Relaxed structures from a DFT study of a free-standing 1.72 nm thick (100) film of TaAs (I41md); 10 atomic layers

They can include metastable forms, forms that only their symmetry keeps from distorting, and reference structures, such as a clean host or a free molecule. Many lattices were held, and may come from another functional.

A film (20 As and 20 Ta atoms), relaxed in PBEsol:
40
Lattice="3.4446 0 0 0 11.7187 0 0 0 30.5" pbc="T T F"
As 1.722 1.153 7.447
As 0 9.808 7.488
Ta 1.722 5.408 7.642
Ta 0 3.111 7.706
Ta 0 0.028 9.119
As 0 6.781 9.142
Ta 1.722 8.849 9.197
As 1.722 3.819 9.486
As 1.722 0.912 10.931
As 0 9.797 10.916
Ta 1.722 5.911 10.97
Ta 0 2.861 11.11
Ta 1.722 8.828 12.642
Ta 0 0.016 12.66
As 1.722 3.941 12.731
As 0 6.871 12.681
As 1.722 0.997 14.377
Ta 0 2.953 14.433
Ta 1.722 5.905 14.415
As 0 9.785 14.372
Ta 0 0.046 16.085
As 1.722 3.926 16.128
As 0 6.856 16.123
Ta 1.722 8.812 16.067
As 1.722 1.011 17.819
Ta 1.722 5.875 17.84
As 0 9.801 17.769
Ta 0 2.968 17.858
Ta 1.722 8.72 19.39
Ta 0 0.051 19.53
As 1.722 3.937 19.584
As 0 6.771 19.569
As 0 9.679 21.014
Ta 0 2.99 21.303
As 1.722 0.922 21.358
Ta 1.722 5.888 21.381
Ta 1.722 8.971 22.794
Ta 0 11.267 22.858
As 1.722 3.949 23.012
As 0 7.012 23.053

A film (20 As and 20 Ta atoms), relaxed in r2SCAN:
40
Lattice="3.4446 0 0 0 11.7187 0 0 0 30.5" pbc="T T F"
As 1.722 1.137 7.356
As 0 9.782 7.422
Ta 0 3.104 7.631
Ta 1.722 5.378 7.567
Ta 0 0.006 9.052
As 0 6.788 9.08
Ta 1.722 8.865 9.155
As 1.722 3.824 9.433
As 1.722 0.917 10.885
Ta 1.722 5.91 10.931
As 0 9.808 10.89
Ta 0 2.869 11.073
Ta 0 0.027 12.637
Ta 1.722 8.835 12.62
As 1.722 3.944 12.71
As 0 6.873 12.656
As 1.722 1.002 14.375
Ta 0 2.962 14.43
Ta 1.722 5.907 14.406
As 0 9.795 14.362
Ta 0 0.048 16.094
As 1.722 3.936 16.138
As 0 6.861 16.125
Ta 1.722 8.821 16.07
As 1.722 1.013 17.844
As 0 9.804 17.79
Ta 0 2.976 17.88
Ta 1.722 5.887 17.863
Ta 1.722 8.729 19.427
Ta 0 0.05 19.569
As 1.722 3.949 19.61
As 0 6.777 19.615
As 0 9.684 21.067
Ta 0 3.005 21.345
As 1.722 0.928 21.42
Ta 1.722 5.865 21.448
Ta 1.722 8.963 22.869
Ta 0 11.238 22.933
As 1.722 3.923 23.078
As 0 6.996 23.144
